Relaxed surfaces of Tm6MgS8 (Fm-3m)

Miller indices refer to the conventional cell with roughly a = 10.8 Å. A slab's termination, or an adsorbate's site, needn't be the most stable one. Unless it was free, the lattice is the bulk crystal's, which may come from another functional.

A (100) slab (2 Mg, 16 S and 12 Tm atoms), relaxed in RPBE with the first 15 atoms held:
30
Lattice="7.7244 0 0 0 7.7244 0 0 0 23.5719" pbc="T T F"
Tm 3.862 0 10.46
S 1.987 1.987 10.46
S 5.738 1.987 10.46
Tm 0 3.862 10.46
Mg 3.862 3.862 10.46
S 1.987 5.738 10.46
S 5.738 5.738 10.46
S 3.862 3.862 13.112
S 3.862 0 13.191
Tm 1.931 1.931 13.191
Tm 5.793 1.931 13.191
S 0 3.862 13.191
Tm 1.931 5.793 13.191
Tm 5.793 5.793 13.191
S 0 0 13.27
S 0 0 7.359
S 3.862 0 7.555
S 0 3.862 7.555
S 3.862 3.862 7.628
Tm 1.908 1.908 7.902
Tm 5.816 1.908 7.902
Tm 1.908 5.816 7.902
Tm 5.816 5.816 7.902
Mg 0 0 15.786
Tm 3.862 0 15.788
Tm 0 3.862 15.788
S 1.842 1.842 15.963
S 5.882 1.842 15.963
S 1.842 5.882 15.963
S 5.882 5.882 15.963

A (100) slab (2 Mg, 16 S and 12 Tm atoms), relaxed in RPBE with the first 15 atoms held:
30
Lattice="7.7244 0 0 0 7.7244 0 0 0 23.5719" pbc="T T F"
S 0 0 6.109
S 3.862 0 6.305
S 0 3.862 6.305
S 3.862 3.862 6.378
Tm 1.908 1.908 6.652
Tm 5.816 1.908 6.652
Tm 1.908 5.816 6.652
Tm 5.816 5.816 6.652
Tm 3.862 0 9.21
S 1.987 1.987 9.21
S 5.738 1.987 9.21
Tm 0 3.862 9.21
Mg 3.862 3.862 9.21
S 1.987 5.738 9.21
S 5.738 5.738 9.21
S 0 0 11.841
S 3.862 3.862 11.817
S 3.862 0 11.928
Tm 1.931 1.931 11.925
Tm 5.793 1.931 11.925
S 0 3.862 11.928
Tm 1.931 5.793 11.925
Tm 5.793 5.793 11.925
Mg 0 0 14.426
Tm 3.862 0 14.515
Tm 0 3.862 14.515
S 1.835 1.835 14.68
S 5.889 1.835 14.68
S 1.835 5.889 14.68
S 5.889 5.889 14.68

A (100) slab with H added as an adsorbate (1 H, 2 Mg, 16 S and 12 Tm atoms), relaxed in RPBE with the first 15 atoms held:
31
Lattice="7.7244 0 0 0 7.7244 0 0 0 23.5719" pbc="T T F"
S 1.842 1.842 6.359
S 5.882 1.842 6.359
S 1.842 5.882 6.359
S 5.882 5.882 6.359
Mg 0 0 6.536
Tm 3.862 0 6.534
Tm 0 3.862 6.534
S 0 0 9.052
S 3.862 0 9.131
Tm 1.931 1.931 9.131
Tm 5.793 1.931 9.131
S 0 3.862 9.131
Tm 1.931 5.793 9.131
Tm 5.793 5.793 9.131
S 3.862 3.862 9.21
Tm 3.847 0.005 11.833
S 5.751 1.967 11.849
Tm 0.005 3.847 11.833
Mg 3.836 3.836 11.847
S 5.732 5.732 11.825
S 1.967 5.751 11.849
S 2 2 11.903
Tm 5.802 1.898 14.421
Tm 1.898 5.802 14.421
Tm 5.805 5.805 14.382
S 3.886 3.886 14.59
S 7.691 3.869 14.691
S 3.869 7.691 14.691
Tm 1.905 1.905 14.771
S 7.685 7.685 14.888
H 2.121 2.121 16.729

A (100) slab with H added as an adsorbate (1 H, 2 Mg, 16 S and 12 Tm atoms), relaxed in RPBE with the first 15 atoms held:
31
Lattice="7.7244 0 0 0 7.7244 0 0 0 23.5719" pbc="T T F"
S 0 0 6.109
S 3.862 0 6.305
S 0 3.862 6.305
S 3.862 3.862 6.378
Tm 1.908 1.908 6.652
Tm 5.816 1.908 6.652
Tm 1.908 5.816 6.652
Tm 5.816 5.816 6.652
Tm 3.862 0 9.21
S 1.987 1.987 9.21
S 5.738 1.987 9.21
Tm 0 3.862 9.21
Mg 3.862 3.862 9.21
S 1.987 5.738 9.21
S 5.738 5.738 9.21
S 0 0 11.832
S 3.862 3.862 11.816
Tm 1.94 1.92 11.939
Tm 5.785 1.92 11.939
Tm 1.939 5.804 11.939
Tm 5.785 5.804 11.939
S 3.862 0 11.998
S 0 3.862 11.964
Mg 0 0 14.459
S 1.816 1.844 14.648
S 5.908 1.844 14.648
Tm 0 3.861 14.587
S 1.816 5.879 14.649
S 5.909 5.879 14.649
Tm 3.862 -0.001 15.062
H 3.862 7.723 17.002

A (100) slab with H added as an adsorbate (1 H, 2 Mg, 16 S and 12 Tm atoms), relaxed in RPBE with the first 15 atoms held:
31
Lattice="7.7244 0 0 0 7.7244 0 0 0 23.5719" pbc="T T F"
S 1.842 1.842 6.359
S 5.882 1.842 6.359
S 1.842 5.882 6.359
S 5.882 5.882 6.359
Mg 0 0 6.536
Tm 3.862 0 6.534
Tm 0 3.862 6.534
S 0 0 9.052
S 3.862 0 9.131
Tm 1.931 1.931 9.131
Tm 5.793 1.931 9.131
S 0 3.862 9.131
Tm 1.931 5.793 9.131
Tm 5.793 5.793 9.131
S 3.862 3.862 9.21
Tm 3.832 0 11.838
S 5.766 1.946 11.803
Tm 0.002 3.862 11.816
Mg 3.859 3.862 11.811
S 5.766 5.778 11.803
S 1.987 1.993 11.942
S 1.987 5.732 11.942
Tm 5.814 1.844 14.357
S 4.02 3.862 14.394
Tm 5.814 5.88 14.357
S 7.553 3.862 14.559
Tm 1.919 2.124 14.653
Tm 1.919 5.6 14.653
S 3.81 0 14.79
S 0.029 0 15.013
H 1.986 3.862 16.1

A (100) slab with OH added as an adsorbate (1 H, 2 Mg, 1 O, 16 S and 12 Tm atoms), relaxed in RPBE with the first 15 atoms held:
32
Lattice="7.7244 0 0 0 7.7244 0 0 0 23.5719" pbc="T T F"
S 0 0 6.109
S 3.862 0 6.305
S 0 3.862 6.305
S 3.862 3.862 6.378
Tm 1.908 1.908 6.652
Tm 5.816 1.908 6.652
Tm 1.908 5.816 6.652
Tm 5.816 5.816 6.652
Tm 3.862 0 9.21
S 1.987 1.987 9.21
S 5.738 1.987 9.21
Tm 0 3.862 9.21
Mg 3.862 3.862 9.21
S 1.987 5.738 9.21
S 5.738 5.738 9.21
S 0 0 11.826
S 3.862 3.862 11.817
Tm 1.938 1.923 11.937
Tm 5.786 1.923 11.937
Tm 1.938 5.801 11.937
Tm 5.786 5.801 11.937
S 3.862 0 12.015
S 0 3.862 11.955
Mg 0 0 14.441
S 1.812 1.847 14.645
S 5.913 1.847 14.645
Tm 0 3.862 14.568
S 1.812 5.877 14.645
S 5.913 5.877 14.645
Tm 3.862 0 15.156
O 3.862 0 17.123
H 3.862 7.721 18.084

A (100) slab with C added as an adsorbate (1 C, 2 Mg, 16 S and 12 Tm atoms), relaxed in RPBE with the first 15 atoms held:
31
Lattice="7.7244 0 0 0 7.7244 0 0 0 23.5719" pbc="T T F"
S 1.842 1.842 6.359
S 5.882 1.842 6.359
S 1.842 5.882 6.359
S 5.882 5.882 6.359
Mg 0 0 6.536
Tm 3.862 0 6.534
Tm 0 3.862 6.534
S 0 0 9.052
S 3.862 0 9.131
Tm 1.931 1.931 9.131
Tm 5.793 1.931 9.131
S 0 3.862 9.131
Tm 1.931 5.793 9.131
Tm 5.793 5.793 9.131
S 3.862 3.862 9.21
Tm 3.862 0 11.82
Tm 0 3.862 11.82
S 1.994 1.994 11.86
S 5.73 1.994 11.86
S 1.994 5.73 11.86
S 5.73 5.73 11.86
Mg 3.862 3.862 12.017
C 0 0 14.157
Tm 1.721 1.721 14.47
Tm 6.003 1.721 14.47
Tm 1.721 6.003 14.47
Tm 6.003 6.003 14.47
S 3.862 3.862 14.646
S 3.862 0 14.692
S 0 3.862 14.692
S 0 0 16.1

A (100) slab with C added as an adsorbate (1 C, 2 Mg, 16 S and 12 Tm atoms), relaxed in RPBE with the first 15 atoms held:
31
Lattice="7.7244 0 0 0 7.7244 0 0 0 23.5719" pbc="T T F"
S 0 0 6.109
S 3.862 0 6.305
S 0 3.862 6.305
S 3.862 3.862 6.378
Tm 1.908 1.908 6.652
Tm 5.816 1.908 6.652
Tm 1.908 5.816 6.652
Tm 5.816 5.816 6.652
Tm 3.862 0 9.21
S 1.987 1.987 9.21
S 5.738 1.987 9.21
Tm 0 3.862 9.21
Mg 3.862 3.862 9.21
S 1.987 5.738 9.21
S 5.738 5.738 9.21
S 7.688 0.036 11.746
S 3.859 3.865 11.785
S 3.857 0.001 12.005
Tm 1.927 1.933 11.972
S 7.723 3.867 12.005
Tm 5.791 5.797 11.972
Tm 5.795 1.93 12.08
Tm 1.886 5.838 12.102
C 1.751 5.973 14.269
Mg 0.056 7.669 14.449
S 1.883 1.854 14.65
S 5.871 5.842 14.65
S 5.964 1.761 14.676
Tm 0.296 4.137 14.726
Tm 3.588 7.428 14.726
S 1.719 6.006 16.107

A (100) slab with O added as an adsorbate (2 Mg, 1 O, 16 S and 12 Tm atoms), relaxed in RPBE with the first 15 atoms held:
31
Lattice="7.7244 0 0 0 7.7244 0 0 0 23.5719" pbc="T T F"
S 1.842 1.842 6.359
S 5.882 1.842 6.359
S 1.842 5.882 6.359
S 5.882 5.882 6.359
Mg 0 0 6.536
Tm 3.862 0 6.534
Tm 0 3.862 6.534
S 0 0 9.052
S 3.862 0 9.131
Tm 1.931 1.931 9.131
Tm 5.793 1.931 9.131
S 0 3.862 9.131
Tm 1.931 5.793 9.131
Tm 5.793 5.793 9.131
S 3.862 3.862 9.21
S 1.933 1.954 11.807
S 5.791 1.954 11.807
Tm 0 3.914 11.848
Mg 3.862 3.914 11.818
Tm 3.862 7.716 11.789
S 1.998 5.735 11.985
S 5.726 5.735 11.985
Tm 1.817 1.9 14.369
Tm 5.907 1.9 14.369
S 3.862 3.66 14.353
S 3.862 0.199 14.468
S 0 3.906 14.836
Tm 2.235 5.792 15.026
Tm 5.49 5.792 15.026
S 0 0.018 15.173
O 3.863 5.754 16.284

A (100) slab (2 Mg, 16 S and 12 Tm atoms), relaxed in RPBE with the first 15 atoms held:
30
Lattice="7.7244 0 0 0 7.7244 0 0 0 23.5719" pbc="T T F"
S 1.842 1.842 6.359
S 5.882 1.842 6.359
S 1.842 5.882 6.359
S 5.882 5.882 6.359
Mg 0 0 6.536
Tm 3.862 0 6.534
Tm 0 3.862 6.534
S 0 0 9.052
S 3.862 0 9.131
Tm 1.931 1.931 9.131
Tm 5.793 1.931 9.131
S 0 3.862 9.131
Tm 1.931 5.793 9.131
Tm 5.793 5.793 9.131
S 3.862 3.862 9.21
Tm 3.862 0.01 11.848
S 1.984 1.992 11.838
S 5.741 1.992 11.838
Tm 0 3.873 11.844
Mg 3.862 3.865 11.815
S 1.987 5.744 11.838
S 5.737 5.744 11.838
Tm 1.907 1.906 14.397
Tm 5.817 1.906 14.397
Tm 1.909 5.816 14.399
Tm 5.815 5.816 14.399
S 0 3.859 14.742
S 3.862 3.857 14.685
S 3.862 7.723 14.746
S 0 7.723 14.94
